Relaxed structures from a DFT study of gaseous LuI; name: lutetium monoiodide

They can include metastable forms and fragments. An ion may have rearranged or come apart. Learned potentials proposed many of the starting structures.

The neutral form of LuI (1 I and 1 Lu atoms, singlet), relaxed in ωB97X-D3(BJ):
2
pbc="F F F"
Lu -0.18 -0.477 -1.249
I 0.18 0.477 1.249

The cation of LuI (1 I and 1 Lu atoms, charge +1, doublet), relaxed in ωB97X-D3(BJ):
2
pbc="F F F"
Lu -0.195 -0.44 -1.201
I 0.195 0.44 1.201

The anion of LuI (1 I and 1 Lu atoms, charge -1, doublet), relaxed in ωB97X-D3(BJ):
2
pbc="F F F"
Lu -0.221 -0.483 -1.282
I 0.221 0.483 1.282
